Relaxed structures: I4/mmm Y2BiO2(001) on P63/mmc Ta2GaC(0001)

5 cells of Y2BiO2(001) on 9 of Ta2GaC(0001), with [1-10] along [1-100]; the film is strained by +2.2% and −1.6% in the plane and +0.0% along its normal. The learned potential PET-MAD placed the film on the substrate, for up to three pairs of terminations. DFT then relaxed up to 6 Å on each side of the interface, with the rest of the substrate held and the rest of the film rigid, and the same atoms of each slab alone.

The interface (10 Bi, 18 C, 18 Ga, 20 O, 36 Ta and 20 Y atoms), relaxed in r2SCAN+rVV10:
122
Lattice="0 5.3634 0 -13.9346 -2.6817 0 0 0 38.4" pbc="T T F"
Ga -13.932 -0.894 6.956
Ga -10.836 -0.894 6.956
Ga -7.739 -0.894 6.956
Ga -12.384 1.788 6.956
Ga -9.288 1.788 6.956
Ga -6.191 1.788 6.956
Ga -3.094 1.788 6.956
Ga -4.643 4.469 6.956
Ga -1.546 4.469 6.956
Ta -12.385 -1.783 9.082
Ta -9.288 -1.783 9.082
Ta -13.933 0.899 9.082
Ta -10.837 0.899 9.082
Ta -7.74 0.899 9.082
Ta -4.644 0.899 9.082
Ta -1.547 0.899 9.082
Ta -6.192 3.58 9.082
Ta -3.095 3.58 9.082
C -13.933 -2.678 10.318
C -12.384 0.003 10.318
C -9.288 0.003 10.318
C -6.191 0.003 10.318
C -3.095 0.003 10.318
C -10.836 2.685 10.318
C -7.739 2.685 10.318
C -4.643 2.685 10.318
C -1.546 2.685 10.318
Ta -10.838 -0.89 11.575
Ta -7.741 -0.89 11.575
Ta -4.645 -0.89 11.575
Ta -12.386 1.792 11.575
Ta -9.29 1.792 11.575
Ta -6.193 1.792 11.575
Ta -3.097 1.792 11.575
Ta 0 1.792 11.575
Ta -1.548 4.474 11.575
Ga -12.386 -1.788 13.728
Ga -9.29 -1.788 13.728
Ga -10.838 0.894 13.728
Ga -7.742 0.894 13.728
Ga -4.645 0.894 13.728
Ga -1.548 0.894 13.728
Ga -6.193 3.576 13.728
Ga -3.097 3.576 13.728
Ga 0 3.576 13.728
Ta -13.93 -0.914 15.891
Ta -10.838 -0.899 15.892
Ta -7.75 -0.913 15.892
Ta -4.649 -0.884 15.884
Ta -12.385 1.787 15.88
Ta -9.294 1.786 15.878
Ta -6.187 1.782 15.889
Ta -3.096 1.796 15.884
Ta -1.558 4.462 15.887
C -12.38 -0.002 17.135
C -9.3 0 17.138
C -6.185 -0.006 17.131
C -3.101 0.017 17.135
C -13.924 2.647 17.124
C -7.755 2.647 17.125
C -10.839 2.69 17.134
C -4.643 2.697 17.134
C -1.56 2.676 17.132
Ta -10.841 0.894 18.306
Ta -7.73 0.873 18.325
Ta -4.627 0.903 18.341
Ta -1.507 0.874 18.34
Ta -6.236 3.559 18.339
Ta -3.119 3.584 18.34
Ta -0.015 3.556 18.325
Ta -12.39 -1.792 18.374
Ta -9.291 3.571 18.374
Bi -5.05 -0.667 20.694
Bi -10.84 -0.59 20.685
Bi -2.7 2.014 20.691
Bi -13.778 2.337 20.711
Bi -7.909 2.336 20.712
Y -13.634 -0.525 22.787
Y -8.05 -0.526 22.787
Y -10.842 2.201 22.766
Y -5.259 2.156 22.86
Y -2.493 4.838 22.86
O -12.233 0.839 23.829
O -9.452 0.839 23.828
O -12.235 -1.847 23.879
O -6.666 0.811 23.881
O -3.878 0.809 23.938
O -1.088 0.825 23.904
O -9.45 3.517 23.881
O -6.662 3.507 23.904
O -3.873 3.491 23.94
O -1.084 3.493 23.879
Y -10.843 -0.494 24.977
Y -5.282 -0.526 25.042
Y -13.617 2.161 24.994
Y -8.068 2.16 24.994
Y -2.468 2.156 25.041
Bi -13.629 -0.52 27.16
Bi -8.055 -0.52 27.16
Bi -10.842 2.162 27.16
Bi -5.269 2.162 27.16
Bi -2.482 4.844 27.16
Y -10.84 -0.52 29.22
Y -5.266 -0.519 29.22
Y -13.627 2.162 29.22
Y -8.053 2.162 29.22
Y -2.479 2.162 29.22
O -12.231 -1.857 30.444
O -12.232 0.822 30.445
O -9.444 0.824 30.444
O -6.658 0.822 30.445
O -3.87 0.824 30.444
O -1.084 0.822 30.445
O -9.445 3.503 30.445
O -6.657 3.506 30.444
O -3.871 3.503 30.445
O -1.083 3.506 30.444
Y -13.625 -0.517 31.407
Y -8.051 -0.517 31.407
Y -10.838 2.164 31.407
Y -5.264 2.164 31.407
Y -2.477 4.846 31.407

The strained slab of I4/mmm Y2BiO2(001) alone (10 Bi, 20 O and 20 Y atoms), relaxed in r2SCAN+rVV10:
50
Lattice="0 5.3634 0 -13.9346 -2.6817 0 0 0 25.6" pbc="T T F"
Bi -10.558 -0.102 7.176
Bi -5.554 -0.086 7.164
Bi -12.947 1.79 7.288
Bi -8.056 1.85 7.337
Bi -3.171 1.815 7.289
Y -13.569 -0.571 9.657
Y -2.54 4.79 9.655
Y -8.058 -0.56 9.79
Y -10.821 2.096 9.785
Y -5.291 2.099 9.784
O -1.092 0.754 10.712
O -1.086 3.435 10.712
O -12.234 -1.907 10.828
O -3.877 3.458 10.829
O -12.234 0.749 10.859
O -3.878 0.749 10.854
O -9.445 0.762 10.904
O -6.668 0.763 10.903
O -9.445 3.457 10.869
O -6.667 3.458 10.866
Y -2.451 2.103 11.85
Y -13.662 2.104 11.85
Y -10.854 -0.582 11.961
Y -5.259 -0.58 11.96
Y -8.056 2.117 11.969
Bi -13.63 -0.568 14.137
Bi -8.056 -0.568 14.137
Bi -10.843 2.114 14.137
Bi -5.269 2.114 14.137
Bi -2.482 4.795 14.137
Y -10.841 -0.568 16.196
Y -5.267 -0.568 16.196
Y -13.628 2.114 16.196
Y -8.054 2.114 16.196
Y -2.48 2.114 16.196
O -12.232 -1.906 17.421
O -12.233 0.773 17.421
O -9.445 0.776 17.421
O -6.659 0.773 17.421
O -3.871 0.776 17.421
O -1.085 0.773 17.421
O -9.446 3.455 17.421
O -6.658 3.458 17.421
O -3.872 3.455 17.421
O -1.084 3.458 17.421
Y -13.626 -0.566 18.384
Y -8.052 -0.566 18.384
Y -10.839 2.116 18.384
Y -5.265 2.116 18.384
Y -2.478 4.798 18.384

The interface (10 Bi, 18 C, 18 Ga, 20 O, 36 Ta and 20 Y atoms), relaxed in r2SCAN+rVV10:
122
Lattice="0 5.3634 0 -13.9346 -2.6817 0 0 0 40.32" pbc="T T F"
Ga -13.932 -0.894 7.31
Ga -10.836 -0.894 7.31
Ga -7.739 -0.894 7.31
Ga -12.384 1.788 7.31
Ga -9.288 1.788 7.31
Ga -6.191 1.788 7.31
Ga -3.094 1.788 7.31
Ga -4.643 4.469 7.31
Ga -1.546 4.469 7.31
Ta -12.385 -1.783 9.435
Ta -9.288 -1.783 9.435
Ta -13.933 0.899 9.435
Ta -10.837 0.899 9.435
Ta -7.74 0.899 9.435
Ta -4.644 0.899 9.435
Ta -1.547 0.899 9.435
Ta -6.192 3.58 9.435
Ta -3.095 3.58 9.435
C -13.933 -2.678 10.671
C -12.384 0.003 10.671
C -9.288 0.003 10.671
C -6.191 0.003 10.671
C -3.095 0.003 10.671
C -10.836 2.685 10.671
C -7.739 2.685 10.671
C -4.643 2.685 10.671
C -1.546 2.685 10.671
Ta -10.838 -0.89 11.929
Ta -7.741 -0.89 11.929
Ta -4.645 -0.89 11.929
Ta -12.386 1.792 11.929
Ta -9.29 1.792 11.929
Ta -6.193 1.792 11.929
Ta -3.097 1.792 11.929
Ta 0 1.792 11.929
Ta -1.548 4.474 11.929
Ga -12.386 -1.788 14.082
Ga -9.29 -1.788 14.082
Ga -10.838 0.894 14.082
Ga -7.742 0.894 14.082
Ga -4.645 0.894 14.082
Ga -1.548 0.894 14.082
Ga -6.193 3.576 14.082
Ga -3.097 3.576 14.082
Ga 0 3.576 14.082
Ta -10.839 -0.902 16.246
Ta -7.745 -0.901 16.237
Ta -12.385 1.781 16.236
Ta -9.291 1.78 16.246
Ta -6.194 1.782 16.235
Ta -3.098 1.78 16.248
Ta -0.003 1.781 16.235
Ta -4.645 4.462 16.24
Ta -1.551 4.462 16.24
C -12.38 -0.012 17.482
C -9.291 0.008 17.491
C -6.191 -0.015 17.475
C -3.097 0.012 17.49
C -10.838 2.689 17.491
C -7.748 2.671 17.483
C -4.641 2.679 17.489
C -1.552 2.68 17.49
C -0.004 5.349 17.475
Ta -12.404 -1.8 18.693
Ta -9.289 -1.771 18.695
Ta -13.925 0.878 18.685
Ta -10.84 0.911 18.696
Ta -7.725 0.883 18.695
Ta -4.656 0.895 18.698
Ta -1.539 0.896 18.699
Ta -6.202 3.558 18.684
Ta -3.096 3.6 18.692
Y -11.47 -0.495 21.739
Y -5.9 -0.497 21.744
Y -8.694 2.187 21.74
Y -3.115 2.187 21.736
Y -0.331 4.866 21.744
O -12.863 -1.836 22.793
O -10.076 -1.836 22.803
O -12.873 0.845 22.802
O -10.089 0.845 22.803
O -7.301 0.846 22.793
O -4.51 0.845 22.794
O -1.72 0.846 22.794
O -7.291 3.527 22.804
O -4.506 3.526 22.807
O -1.725 3.525 22.808
Y -8.687 -0.495 23.917
Y -3.115 -0.497 23.917
Y -11.477 2.186 23.917
Y -5.903 2.186 23.915
Y -0.327 2.186 23.915
Bi -11.476 -0.496 26.153
Bi -5.902 -0.496 26.153
Bi -8.689 2.186 26.153
Bi -3.115 2.186 26.153
Bi -0.328 4.868 26.153
Y -8.693 -0.495 28.359
Y -3.119 -0.495 28.359
Y -11.48 2.186 28.359
Y -5.906 2.186 28.359
Y -0.332 2.186 28.359
O -12.871 -1.837 29.443
O -10.084 -1.838 29.443
O -12.87 0.844 29.443
O -10.084 0.845 29.443
O -7.297 0.844 29.443
O -4.51 0.845 29.443
O -1.723 0.844 29.443
O -7.297 3.527 29.443
O -4.51 3.526 29.443
O -1.723 3.527 29.443
Y -11.477 -0.498 30.556
Y -5.903 -0.497 30.556
Y -8.69 2.184 30.556
Y -3.116 2.184 30.556
Y -0.329 4.866 30.556
Bi -8.694 -0.489 33.023
Bi -3.12 -0.489 33.023
Bi -11.481 2.193 33.023
Bi -5.907 2.192 33.023
Bi -0.333 2.192 33.023

The strained slab of I4/mmm Y2BiO2(001) alone (10 Bi, 20 O and 20 Y atoms), relaxed in r2SCAN+rVV10:
50
Lattice="0 5.3634 0 -13.9346 -2.6817 0 0 0 25.6" pbc="T T F"
Y -11.476 -0.498 7.233
Y -5.902 -0.497 7.233
Y -8.689 2.184 7.233
Y -3.115 2.184 7.233
Y -0.328 4.866 7.233
O -12.869 -1.839 8.201
O -10.082 -1.838 8.199
O -12.869 0.844 8.2
O -10.082 0.843 8.201
O -7.295 0.844 8.2
O -4.508 0.843 8.201
O -1.721 0.844 8.2
O -7.295 3.525 8.201
O -4.508 3.525 8.199
O -1.721 3.525 8.201
Y -8.688 -0.498 9.414
Y -3.115 -0.498 9.414
Y -11.475 2.184 9.414
Y -5.901 2.184 9.414
Y -0.327 2.184 9.415
Bi -11.478 -0.497 11.488
Bi -5.904 -0.498 11.488
Bi -8.691 2.184 11.488
Bi -3.117 2.184 11.488
Bi -0.33 4.866 11.488
Y -8.695 -0.497 13.694
Y -3.121 -0.497 13.694
Y -11.482 2.185 13.694
Y -5.908 2.185 13.694
Y -0.334 2.184 13.694
O -12.872 -1.839 14.778
O -10.085 -1.839 14.778
O -12.872 0.842 14.778
O -10.086 0.843 14.778
O -7.299 0.842 14.778
O -4.512 0.843 14.778
O -1.725 0.842 14.778
O -7.299 3.525 14.778
O -4.512 3.524 14.778
O -1.725 3.525 14.778
Y -11.479 -0.499 15.891
Y -5.905 -0.499 15.891
Y -8.692 2.183 15.891
Y -3.118 2.183 15.891
Y -0.331 4.864 15.891
Bi -8.696 -0.491 18.358
Bi -3.122 -0.491 18.358
Bi -11.483 2.191 18.358
Bi -5.909 2.191 18.358
Bi -0.335 2.191 18.358

The interface (10 Bi, 18 C, 18 Ga, 20 O, 36 Ta and 20 Y atoms), relaxed in r2SCAN+rVV10:
122
Lattice="0 5.3634 0 -13.9346 -2.6817 0 0 0 40.32" pbc="T T F"
Ta -13.931 -0.892 7.453
Ta -10.834 -0.892 7.453
Ta -7.737 -0.892 7.453
Ta -4.641 -0.892 7.453
Ta -12.382 1.79 7.453
Ta -9.286 1.79 7.453
Ta -6.189 1.79 7.453
Ta -3.093 1.79 7.453
Ta -1.544 4.471 7.453
C -13.93 -2.681 8.723
C -12.382 0.001 8.723
C -9.285 0.001 8.723
C -6.189 0.001 8.723
C -3.092 0.001 8.723
C -10.834 2.683 8.723
C -7.737 2.683 8.723
C -4.64 2.683 8.723
C -1.544 2.683 8.723
Ta -12.384 -1.786 9.962
Ta -9.288 -1.786 9.962
Ta -13.933 0.896 9.962
Ta -10.836 0.895 9.962
Ta -7.739 0.896 9.962
Ta -4.643 0.895 9.962
Ta -1.546 0.895 9.962
Ta -6.191 3.577 9.962
Ta -3.095 3.577 9.962
Ga -10.838 -0.894 12.094
Ga -7.742 -0.894 12.094
Ga -4.645 -0.894 12.094
Ga -12.386 1.788 12.094
Ga -9.29 1.788 12.094
Ga -6.193 1.788 12.094
Ga -3.097 1.788 12.094
Ga 0 1.788 12.094
Ga -1.548 4.47 12.094
Ta -12.388 -1.781 14.233
Ta -9.278 -1.784 14.249
Ta -10.828 0.903 14.236
Ta -4.654 0.903 14.236
Ta -1.544 0.901 14.242
Ta -3.093 3.583 14.233
Ta -0.002 3.583 14.242
Ta -7.74 0.908 14.263
Ta -6.202 3.58 14.25
C -12.381 0.003 15.46
C -9.283 0.017 15.491
C -6.197 0.017 15.492
C -3.099 0.004 15.46
C -0.013 0.016 15.49
C -10.836 2.676 15.473
C -7.739 2.683 15.526
C -4.642 2.676 15.474
C -1.532 2.697 15.489
Ta -13.914 -0.879 16.717
Ta -10.832 -0.893 16.654
Ta -7.74 -0.88 16.72
Ta -4.646 -0.893 16.654
Ta -12.401 1.788 16.665
Ta -9.301 1.793 16.74
Ta -6.178 1.792 16.74
Ta -3.077 1.79 16.665
Ta -1.566 4.485 16.717
Ga -12.156 -1.93 18.91
Ga -11.094 0.661 18.915
Ga -4.366 0.663 18.912
Ga -3.323 3.425 18.915
Ga -9.301 -1.655 18.975
Ga -7.734 1.036 19.035
Ga -1.43 1.046 18.994
Ga -6.178 3.719 18.974
Ga -0.111 3.735 18.995
Y -13.335 -0.614 21.53
Y -4.985 2.102 21.549
Y -2.165 4.751 21.53
Y -7.751 -0.643 21.584
Y -10.516 2.103 21.551
O -11.922 -1.941 22.626
O -11.938 0.742 22.603
O -9.151 0.732 22.629
O -6.348 0.731 22.63
O -3.562 0.742 22.603
O -0.772 0.729 22.631
O -3.579 3.422 22.625
O -0.794 3.411 22.63
O -9.143 3.41 22.683
O -6.358 3.41 22.681
Y -10.552 -0.592 23.737
Y -4.948 -0.592 23.736
Y -13.32 2.072 23.723
Y -2.181 2.072 23.723
Y -7.75 2.055 23.757
Bi -13.324 -0.606 26
Bi -7.75 -0.606 26
Bi -10.537 2.076 26
Bi -4.964 2.076 26
Bi -2.177 4.758 26
Y -10.542 -0.605 28.206
Y -4.968 -0.605 28.206
Y -13.329 2.076 28.206
Y -7.755 2.076 28.206
Y -2.181 2.076 28.206
O -11.932 -1.948 29.289
O -11.932 0.735 29.29
O -9.145 0.734 29.289
O -6.359 0.735 29.29
O -3.571 0.734 29.289
O -0.785 0.735 29.29
O -9.145 3.417 29.29
O -6.358 3.416 29.289
O -3.572 3.417 29.29
O -0.784 3.416 29.289
Y -13.326 -0.607 30.403
Y -7.752 -0.607 30.403
Y -10.539 2.075 30.403
Y -4.965 2.075 30.403
Y -2.178 4.756 30.403
Bi -10.543 -0.599 32.87
Bi -4.969 -0.599 32.87
Bi -13.33 2.083 32.87
Bi -7.756 2.083 32.87
Bi -2.182 2.083 32.87
